Relaxed structures: amorphous Sn69Ga15Si11Ge5 oxide

A learned potential made each cell by melting and quenching, and DFT then relaxed it at 0 K.

A cell of the glass, with its volume free (Ga6GeO67Si4Sn24), relaxed in r2SCAN+rVV10:
102
Lattice="10.9333 0 0 0 10.9333 0 0 0 10.9333" pbc="T T T"
O 8.268 2.017 0.069
Sn 10.018 6.816 0.491
O 9.461 4.886 0.767
Sn 2.2 9.099 0.815
O 5.187 5.876 0.947
O 3.93 10.292 0.948
Ga 3.681 4.774 1.168
O 7.174 9.787 1.192
Si 5.801 2.915 1.403
O 0.757 7.69 1.478
O 9.794 10.711 1.503
O 10.795 2.264 1.563
Sn 7.249 5.976 1.69
O 6.136 1.397 1.77
Sn 7.965 0.611 1.895
Sn 5.352 9.01 1.879
O 6.91 3.966 2.032
O 3.358 7.944 2.025
O 4.376 3.329 2.172
O 2.394 4.98 2.399
O 8.993 6.983 2.355
O 1.67 10.09 2.681
O 6.175 7.393 2.792
Sn 1.826 6.745 2.888
Ge 10.856 10.521 2.86
O 8.684 2.292 3.042
Si 10.351 2.365 3.074
O 4.775 9.834 3.586
O 7.531 10.815 3.702
O 10.806 3.683 3.806
O 10.229 9.192 3.836
O 10.881 1.027 3.851
Ga 7.542 3.531 3.906
O 7.618 5.477 3.906
O 0.234 6.057 3.933
Ga 4.089 3.708 4.039
Sn 2.951 9.665 4.273
Sn 9.308 6.808 4.404
O 4.224 5.56 4.529
O 5.811 3.24 4.639
O 2.261 7.764 4.553
Sn 5.991 6.647 4.67
O 2.962 2.481 4.774
Si 0.275 4.667 5.035
O 7.628 7.896 5.097
Sn 7.626 9.927 5.373
O 1.878 4.956 5.488
Si 10.503 9.317 5.476
O 1.052 10.008 5.551
O 8.088 3.18 5.675
O 4.664 7.809 5.675
O 9.835 5.245 5.797
O 10.329 7.785 5.895
O 3.554 10.46 5.998
Sn 2.972 6.575 6.112
O 9.396 10.287 6.127
O 0.316 3.314 6.224
O 6.322 5.657 6.379
Sn 2.313 2.997 6.534
Sn 6.339 3.563 6.63
O 6.367 10.263 6.799
O 4.302 3.799 7.072
Sn 9.463 3.625 7.199
Sn 4.772 9.184 7.19
O 2.674 8.319 7.253
Sn 1.961 10.26 7.341
O 1.755 1.25 7.653
O 8.859 1.828 7.752
O 2.05 6.053 7.918
O 7.822 4.504 8.033
Sn 6.985 6.333 8.169
O 6.04 2.352 8.283
O 5.177 7.586 8.319
O 2.311 3.477 8.494
O 7.882 8.02 8.455
O 0.583 9.343 8.515
O 3.709 10.261 8.582
Ga 1.483 7.659 8.784
O 10.427 4.029 8.929
Sn 7.682 1.3 9.168
Sn 4.48 3.594 9.152
O 5.592 5.327 9.203
Ga 1.237 4.863 9.33
O 8.714 10.505 9.491
Sn 1.583 1.846 9.67
O 6.33 10.829 9.69
O 10.648 1.327 9.816
O 0.429 6.486 9.885
O 3.546 1.822 10.034
Ga 10.513 10.287 9.995
Sn 4.526 6.825 10.135
Sn 4.509 0.113 10.192
O 2.802 7.947 10.154
O 3.278 5.056 10.289
Sn 7.691 8.906 10.281
O 1.171 3.534 10.746
O 9.749 8.654 10.716
O 1.368 10.58 10.736
O 5.553 3.165 10.794
O 5.572 8.412 10.837
Sn 10.041 3.145 10.873
O 7.843 6.844 10.902

A cell of the glass, with its volume free (Ga4Ge2O66Si4Sn24), relaxed in r2SCAN+rVV10:
100
Lattice="10.6251 0 0 0 10.6251 0 0 0 10.6251" pbc="T T T"
O 7.501 3.871 0.036
Sn 0.311 6.661 0.044
O 10.319 8.663 0.032
Sn 3.739 7.748 0.134
Sn 7.301 5.878 0.19
O 3.479 5.838 0.656
O 5.201 9.218 0.912
O 2.538 9.309 0.946
O 5.848 1.478 0.978
O 9.333 5.896 1.01
O 8.198 0.026 1.19
Sn 7.809 2.204 1.24
O 1.786 2.323 1.2
O 9.881 2.832 1.253
Sn 3.864 2.027 1.4
O 7.621 7.655 1.404
O 1.326 6.824 1.727
O 6.193 5.724 2.085
O 3.9 7.685 2.273
Sn 5.892 7.913 2.343
Ge 0.607 2.888 2.427
Si 8.401 10.118 2.717
O 4.154 3.388 2.781
Sn 8.912 6.886 2.804
O 9.574 8.983 2.75
Ge 3.046 9.245 2.761
O 3.332 0.514 2.851
O 7.258 2.944 2.945
O 1.09 4.426 3.041
Si 1.383 6.018 3.12
O 6.939 9.507 3.241
O 8.701 0.888 3.456
Sn 5.88 4.223 3.456
O 1.419 9.519 3.517
O 0.476 1.672 3.644
O 8.584 5.161 3.682
O 0.054 6.699 3.84
O 2.504 6.441 4.149
O 5.936 7.314 4.317
Sn 2.039 0.756 4.442
O 3.887 9.02 4.383
Sn 10.6 8.549 4.621
O 8.589 7.815 4.687
O 5.109 2.083 4.993
O 4.541 4.969 4.951
Sn 4.08 7.066 5.135
Si 8.561 4.726 5.238
Sn 6.919 8.844 5.26
Sn 8.962 1.348 5.409
O 9.549 3.368 5.39
O 6.934 4.39 5.355
O 2.139 2.516 5.504
Ga 3.786 3.299 5.456
O 9.983 10.177 5.501
O 7.338 0.128 5.616
O 1.901 10.199 6.006
O 1.374 4.978 6.461
O 8.993 5.63 6.48
O 0.316 7.829 6.549
Sn 5.849 1.102 6.571
O 5.354 9.555 6.58
O 2.971 7.69 6.732
Ga 5.794 4.882 6.839
O 10.421 1.44 6.904
O 7.638 2.16 6.887
Sn 0.571 3.272 6.907
O 5.329 6.68 6.927
O 7.532 8.176 7.015
O 3.852 0.933 7.223
O 4.461 3.558 7.206
Ga 0.343 10.255 7.203
Sn 3.385 9.604 7.293
Sn 9.225 7.299 7.575
Sn 1.704 6.491 7.713
O 9.588 9.427 8.182
O 6.82 4.668 8.324
O 1.777 2.593 8.536
Sn 6.186 7.863 8.461
O 1.757 9.967 8.472
O 5.818 1.58 8.705
Sn 3.798 2.316 8.683
Sn 7.823 3.046 8.698
O 9.876 3.434 8.653
O 3.048 5.354 8.674
O 10.562 6.297 8.719
O 4.447 8.986 9.013
O 7.984 6.983 9.212
O 7.061 9.612 9.395
O 1.971 7.589 9.652
O 8.282 1.516 9.915
Sn 8.983 10.129 9.963
Sn 0.452 2.628 10.116
O 5.58 6.849 10.114
Sn 5.553 0.039 10.183
O 0.151 0.596 10.228
Si 2.891 4.852 10.198
Ga 1.279 9.654 10.249
O 3.668 0.892 10.262
O 3.798 3.472 10.352
O 1.253 4.612 10.487

A cell of the glass, with its volume free (Ga6Ge2O65Si3Sn23), relaxed in r2SCAN+rVV10:
99
Lattice="10.8585 0 0 0 10.8585 0 0 0 10.8585" pbc="T T T"
O 6.92 0.767 0.003
O 1.103 4.706 0.131
Ge 2.637 5.587 0.123
Ga 3.972 8.369 0.324
O 0.716 0.531 0.353
Sn 5.886 5.12 0.414
Ga 9.934 10.429 0.39
O 3.965 4.514 0.771
O 10.093 6.468 0.837
O 9.786 3.812 1.109
O 5.123 7.104 1.149
Sn 8.464 7.478 1.127
O 7.52 9.257 1.097
O 2.962 9.717 1.144
Sn 0.052 2.215 1.196
Si 10.773 5.097 1.189
O 9.299 0.976 1.477
O 10.074 8.953 1.488
Sn 6.12 10.671 1.541
O 7.321 5.84 1.592
O 2.427 6.564 1.628
Sn 4.059 2.669 1.696
O 6.019 3.423 1.797
O 1.989 2.536 1.911
O 4.52 0.802 2.313
O 0.501 5.038 2.744
O 5.322 9.329 2.874
Sn 5.108 7.28 3.137
Si 10.255 8.909 3.127
O 7.129 0.335 3.242
Sn 3.354 9.971 3.199
O 10.698 2.247 3.294
Sn 7.029 4.394 3.299
Sn 9.034 0.994 3.547
O 5.156 5.315 3.485
Sn 1.735 6.561 3.532
O 8.891 8.018 3.487
O 0.782 8.258 3.5
O 8.652 5.404 3.704
O 3.32 7.965 3.722
O 8.226 2.793 3.848
O 3.715 2.974 3.832
Sn 1.825 2.203 3.942
O 10.161 10.313 3.854
O 2.037 0.276 4.005
Sn 10.153 4.353 4.371
O 6.554 7.308 4.435
Ga 6.2 10.536 4.722
O 2.881 5.592 4.9
Si 7.97 7.881 4.896
O 0.331 6.006 5.144
O 0.965 3.449 5.189
O 6.356 3.82 5.201
Sn 4.429 4.359 5.228
O 4.47 10.029 5.184
O 7.648 9.476 5.349
O 8.946 1.06 5.742
O 6.286 1.175 5.845
Ga 7.716 2.572 5.768
O 9.259 3.776 6.07
O 8.628 7.109 6.115
Sn 1.541 5.063 6.461
O 2.115 9.436 6.496
O 3.083 3.669 6.684
Ge 3.803 9.643 6.828
O 5.138 5.45 6.923
Sn 8.577 10.42 7.023
O 10.138 9.269 7.16
O 2.214 6.768 7.367
Ga 5.659 1.184 7.574
O 4.633 8.319 7.625
O 7.586 2.925 7.681
O 4.177 0.173 7.857
Sn 1.024 8.52 7.876
O 7.478 8.902 7.919
O 0.636 4.192 7.999
Sn 9.593 3.772 8.054
Sn 8.831 7.363 8.114
O 5.071 2.817 8.212
Sn 6.431 4.494 8.206
O 8.328 5.379 8.307
Sn 4.002 6.551 8.266
O 7.23 0.526 8.392
Sn 3.093 2.94 8.632
O 10.706 7.111 8.615
O 1.809 1.507 8.786
O 3.107 4.83 9.242
O 5.644 5.959 9.425
O 1.982 9.389 9.406
O 9.485 2.441 9.54
O 9.15 10.169 9.675
Ga 7.7 2.038 9.783
Sn 7.2 9.606 9.828
O 7.97 7.607 10.038
O 6.817 3.717 10.086
O 3.172 7.104 10.089
Sn 2.477 0.238 10.225
O 3.685 1.849 10.647
O 5.266 9.63 10.593

A cell of the glass, with its volume free (Ga4Ge2O64Si4Sn23), relaxed in r2SCAN+rVV10:
97
Lattice="10.6742 0 0 0 10.6742 0 0 0 10.6742" pbc="T T T"
O 1.016 6.837 0.021
O 8.133 3.12 0.05
O 3.81 5.203 0.103
O 5.995 7.355 0.057
O 7.098 0.626 0.207
Sn 1.913 1.711 0.186
Sn 6.791 9.112 0.232
O 4.974 10.059 0.526
Sn 9.862 8.24 0.65
O 10.665 2.006 0.841
Sn 1.866 5.12 0.866
O 6.505 4.864 1.146
O 2.066 0.015 1.333
Sn 4.823 6.422 1.336
O 8.239 9.099 1.498
O 2.525 2.941 1.708
O 3.584 7.908 1.703
O 0.237 4.586 1.773
O 9.231 6.68 2.032
Sn 3.766 9.79 2.08
O 0.328 8.572 2.22
O 3.064 5.54 2.466
Sn 10.497 2.899 2.745
Sn 7.839 5.338 2.664
O 9.738 0.74 2.829
O 8.54 3.434 2.821
O 6.258 6.822 2.846
Sn 0.819 10.384 3.004
O 4.08 1.065 3.059
Si 2.95 2.285 3.161
O 1.453 1.614 3.539
O 5.251 9.412 3.636
O 7.028 0.97 3.657
O 2.515 9.565 3.726
Sn 10.014 7.511 3.781
Ge 6.366 8.103 4.029
O 8.022 8.711 4.106
O 3.45 3.366 4.221
O 6.74 4.553 4.243
O 0.86 4.091 4.296
Sn 8.688 10.563 4.336
Sn 2.558 5.185 4.387
O 1.147 6.899 4.434
O 8.774 6.075 4.479
O 10.402 9.44 4.559
Sn 5.286 0.565 4.741
Sn 7.623 2.731 4.694
O 9.767 2.556 4.812
Ga 2.491 8.126 4.838
O 3.824 6.72 4.872
O 5.713 2.36 5.488
Si 0.13 3.485 5.643
O 6.416 7.36 5.623
O 3.648 0.399 5.895
O 8.196 1.034 5.875
Sn 7.379 5.57 5.934
O 6.029 9.931 6.248
O 10.213 4.684 6.511
O 2.461 5.196 6.524
O 7.644 3.695 6.622
O 2.923 8.404 6.598
O 0.995 0.039 6.782
O 1.192 2.845 6.753
O 5.466 5.22 6.923
Sn 3.906 6.571 7.03
Ga 4.3 9.577 7.11
Sn 2.48 1.291 7.335
Sn 5.72 3.247 7.318
O 8.267 6.723 7.343
O 8.797 9.558 7.335
Sn 7.088 8.419 7.409
Ga 7.892 0.553 7.62
O 5.153 7.948 7.843
O 3.786 2.908 7.888
Sn 1.014 4.692 7.954
O 6.393 1.524 8.148
O 0.294 6.711 8.108
Sn 0 10.295 8.437
O 3.88 0.061 8.478
O 9.293 1.234 8.632
O 2.763 6.534 8.746
Ge 9.182 6.073 8.848
O 6.726 9.715 8.967
O 1.381 1.143 9.083
Si 1.417 7.35 9.149
O 10.146 4.636 9.24
O 1.296 8.931 9.151
O 7.633 5.392 9.411
O 5.779 3.7 9.461
Sn 5.353 0.735 9.704
Ga 3.898 3.672 9.705
O 8.974 7.628 9.704
O 1.946 3.808 9.796
Si 7.073 4.245 10.359
O 9.973 10.151 10.408
O 3.96 1.954 10.504
Sn 8.955 1.325 10.629

A cell of the glass, with its volume free (Ga6GeO67Si4Sn24), relaxed in r2SCAN+rVV10:
102
Lattice="10.9589 0 0 0 10.9589 0 0 0 10.9589" pbc="T T T"
O 2.346 4.699 0.045
O 4.299 0.686 0.087
Ga 7.936 8.629 0.086
Sn 7.889 1.093 0.237
O 6.699 7.242 0.28
O 6.337 2.284 0.613
O 9.375 2.452 0.793
Si 4.912 1.78 1.208
O 1.479 2.02 1.219
O 5.351 5.131 1.307
O 4.904 9.014 1.345
O 3.915 2.963 1.517
O 7.95 4.953 1.469
O 9.082 8.596 1.482
Ga 5.198 7.149 1.577
Ga 3.355 4.712 1.659
O 8.314 0.364 2.044
O 10.706 5.115 2.035
O 3.458 6.56 2.158
O 0.09 10.676 2.207
Sn 9.339 3.719 2.326
Ge 9.404 10.019 2.407
O 5.187 0.939 2.561
Si 1.469 2.516 2.737
Ga 6.647 4.861 2.843
O 1.974 4.07 2.865
O 2.668 9.683 2.917
O 0.783 7.465 2.967
O 6.324 6.712 3.062
O 7.628 3.145 3.181
Si 10.748 6.222 3.227
Sn 4.679 10.172 3.23
O 10.87 2.608 3.352
O 2.193 1.414 3.725
Sn 2.655 7.693 3.702
O 9.223 6.336 3.77
O 6.733 9.723 3.793
Sn 1.069 10.47 3.927
O 4.523 8.393 4.124
O 9.537 9.743 4.167
O 3.705 3.649 4.582
O 6.342 4.508 4.723
Ga 1.966 4.617 4.709
O 0.373 5.601 4.723
Sn 6.452 7.878 4.657
O 8.936 1.441 4.921
O 3.043 6.108 4.951
O 4.182 0.126 5.153
Sn 7.451 2.843 5.22
O 1.701 8.943 5.214
Sn 8.04 10.633 5.207
O 9.283 3.926 5.281
Sn 10.647 2.314 5.494
O 0.509 0.455 5.616
Sn 3.277 1.932 5.581
Sn 4.686 4.982 5.748
O 8.128 7.503 5.688
O 6.607 1.034 5.791
O 1.501 3.145 5.815
Sn 9.523 5.967 5.786
O 5.57 6.781 6.048
O 6.677 9.41 6.334
O 4.772 2.971 6.69
Ga 5.278 10.62 6.687
O 4.152 8.945 7.028
Sn 2.321 9.623 7.017
O 2.727 0.697 7.196
O 7.409 3.385 7.209
O 8.922 10.269 7.179
O 9.958 7.405 7.266
O 10.136 1.97 7.518
O 4.112 5.572 7.538
O 9.926 4.932 7.597
Sn 8.073 8.44 7.591
Sn 5.208 7.264 8.051
O 0.699 9.488 8.064
Sn 10.504 0.089 8.21
O 7.225 6.705 8.21
O 5.251 0.618 8.327
Sn 5.892 2.556 8.365
Sn 9.033 3.387 8.504
O 1.831 4.764 8.581
O 6.037 8.89 8.915
Sn 9.687 6.456 9.018
Sn 3.184 0.919 9.222
O 3.907 2.754 9.254
Sn 3.691 4.804 9.331
O 1.18 0.992 9.412
O 7.716 2.068 9.356
O 5.774 4.33 9.418
O 3.275 9.891 9.422
O 8.964 8.307 9.524
O 8.554 4.924 9.801
O 10.921 3.497 9.936
O 4.408 6.643 9.857
Si 1.021 4.78 9.972
O 9.701 0.395 10.105
O 0.217 6.157 10.223
Sn 5.033 9.766 10.416
Sn 6.841 5.289 10.781
O 7.004 10.264 10.82
Sn 0.084 1.698 10.909

A cell of the glass, with its volume free (Ga4Ge2O64Si4Sn23), relaxed in r2SCAN+rVV10:
97
Lattice="10.5386 0 0 0 10.5386 0 0 0 10.5386" pbc="T T T"
O 2.036 4.987 0.058
O 6.526 5.569 0.134
O 5.571 8.08 0.109
Si 3.557 0.779 0.347
O 3.862 2.447 0.325
O 0.932 2.808 0.355
O 6.852 2.966 0.39
Sn 4.621 6.272 0.45
O 9.045 7.923 0.585
O 0.59 10.308 0.64
O 5.143 0.381 0.651
Ge 2.717 3.604 0.979
Sn 8.14 6.228 1.137
O 9.759 4.903 1.401
Sn 0.301 8.454 1.435
O 4.255 4.605 1.53
O 7.252 10.073 1.554
O 2.732 0.804 1.79
O 9.141 1.086 1.798
Sn 0.441 1.697 1.893
Sn 5.509 8.993 1.918
Sn 6.001 3.649 2.137
O 4.086 7.269 2.151
O 0.917 6.696 2.312
O 6.888 7.593 2.482
O 2.108 3.274 2.616
Si 8.483 10.398 2.597
O 7.284 5.102 2.651
O 1.912 8.974 2.739
O 6.879 2.102 2.878
O 9.564 9.142 2.942
O 4.305 9.92 3.167
Si 2.688 10.375 3.166
O 1.068 0.673 3.444
Sn 10.523 5.023 3.37
O 10.039 3.016 3.461
Sn 2.526 7.208 3.475
O 9.212 6.531 3.847
O 5.01 3.688 3.916
Ga 7.292 6.58 4.01
O 8.179 0.249 4.137
O 2.052 5.35 4.141
Sn 8.114 2.219 4.397
Sn 3.153 3.739 4.501
Sn 9.708 8.372 4.941
O 2.648 10.468 4.91
O 3.768 7.755 4.978
O 8.041 4.144 5.081
O 1.027 7.545 5.064
O 6.053 6.002 5.212
O 7.743 8.117 5.253
Sn 0.913 1.058 5.408
O 1.88 2.74 5.522
Ga 6.1 4.155 5.671
O 6.454 2.296 5.776
O 0.035 4.96 5.77
O 10.236 10.085 5.86
Ga 3.569 9.323 6.013
O 5.331 9.875 6.037
O 9.484 2.069 6.135
Ga 4.442 6.423 6.115
O 4.243 4.514 6.214
Ge 0.835 6.376 6.546
Sn 9.112 4.042 6.831
O 7.637 0.076 6.934
O 2.6 6.346 6.905
Sn 6.842 8.728 6.939
O 9.936 7.355 6.968
Sn 5.722 1.023 7.103
O 3.767 1.487 7.15
O 5.198 7.557 7.439
O 1.099 1.109 7.484
O 7.197 4.548 7.473
Sn 9.375 0.644 7.722
O 2.869 9.219 7.782
Si 2.483 1.882 8.027
O 2.208 3.405 8.347
O 0.734 5.64 8.372
O 7.718 8.052 8.53
O 10.269 9.566 8.492
O 9.625 3.28 8.59
Sn 2.762 5.28 8.621
O 6.158 2.135 8.707
O 5.773 10.121 8.682
Sn 9.556 7.638 9.022
Sn 4.431 8.67 9.046
Sn 6.443 4.061 9.243
O 4.612 4.825 9.257
Sn 1.495 9.729 9.391
O 2.545 1.015 9.467
O 8.641 0.87 9.561
O 3.381 7.008 9.588
O 8.981 5.756 9.681
Sn 10.529 4.45 9.999
O 0.859 7.871 10.035
Sn 6.859 0.924 10.314
O 3.252 9.595 10.5
